Relaxed point defects in GeTe2Ba4 (I-42d)

Each is one defect in a periodic cell, named by the atoms that it adds and removes. Nearby atoms may have rearranged, and its site needn't be the most stable one. Unless it was free, the lattice is the bulk crystal's, which may come from another functional.

One Te vacancy (Ba48Ge12Te23), relaxed in r2SCAN+rVV10:
83
Lattice="10.2251 0 0 0 -10.2251 0 0 0 -31.4544" pbc="T T T"
Ge 10.194 -10.191 -31.444
Ba 3.15 -9.527 -30.997
Ba 6.962 -0.556 -30.94
Te 3.903 -2.556 -30.144
Ba 3.15 -5.811 -29.291
Ba 6.962 -4.556 -29.348
Ge 10.194 -5.146 -28.844
Ba 9.572 -8.365 -28.367
Ba 0.674 -1.949 -28.365
Te 2.573 -9.065 -27.522
Te 7.664 -1.226 -27.536
Ba 5.822 -8.339 -26.712
Ba 4.421 -1.935 -26.69
Ge 5.109 -5.15 -26.259
Ba 1.916 -5.84 -25.751
Ba 8.312 -4.451 -25.788
Te 9.036 -7.693 -24.905
Te 1.195 -2.588 -24.91
Ba 1.912 -9.564 -24.06
Ba 8.316 -0.718 -24.066
Ge 5.116 -0.023 -23.611
Ba 5.809 -7.051 -23.157
Ba 4.426 -3.221 -23.139
Te 2.563 -6.323 -22.287
Te 7.672 -3.943 -22.299
Ba 9.537 -7.045 -21.442
Ba 0.693 -3.222 -21.436
Ge 0.006 -0.02 -20.975
Ba 3.206 -9.548 -20.516
Ba 7.031 -0.706 -20.517
Te 6.308 -7.682 -19.67
Te 3.929 -2.57 -19.669
Ba 3.206 -5.817 -18.815
Ba 7.031 -4.434 -18.82
Ge 0.005 -5.121 -18.354
Ba 9.538 -8.32 -17.889
Ba 0.696 -1.919 -17.894
Te 2.562 -9.042 -17.043
Te 7.673 -1.197 -17.041
Ba 5.809 -8.319 -16.19
Ba 4.425 -1.92 -16.195
Ge 5.117 -5.118 -15.73
Ba 1.917 -5.805 -15.266
Ba 8.317 -4.422 -15.268
Te 9.04 -7.669 -14.417
Te 1.196 -2.556 -14.417
Ba 1.917 -9.533 -13.567
Ba 8.317 -0.691 -13.566
Ge 5.117 -10.22 -13.103
Ba 5.809 -7.018 -12.643
Ba 4.425 -3.193 -12.638
Te 2.562 -6.296 -11.791
Te 7.673 -3.916 -11.792
Ba 9.538 -7.018 -10.945
Ba 0.696 -3.194 -10.939
Ge 0.005 -10.217 -10.48
Ba 3.206 -9.521 -10.018
Ba 7.031 -0.679 -10.013
Te 6.308 -7.655 -9.163
Te 3.929 -2.542 -9.164
Ba 3.206 -5.79 -8.318
Ba 7.031 -4.407 -8.317
Ge 0.006 -5.093 -7.858
Ba 9.537 -8.293 -7.392
Ba 0.693 -1.89 -7.397
Te 2.563 -9.014 -6.546
Te 7.672 -1.169 -6.534
Ba 5.809 -8.287 -5.677
Ba 4.426 -1.892 -5.694
Ge 5.116 -5.089 -5.223
Ba 1.912 -5.774 -4.774
Ba 8.316 -4.394 -4.767
Te 9.036 -7.645 -3.929
Te 1.195 -2.524 -3.923
Ba 1.916 -9.498 -3.082
Ba 8.312 -0.662 -3.045
Ge 5.109 -10.187 -2.575
Ba 5.822 -6.998 -2.121
Ba 4.421 -3.177 -2.143
Te 2.573 -6.273 -1.311
Te 7.664 -3.887 -1.297
Ba 9.572 -6.973 -0.466
Ba 0.674 -3.164 -0.468
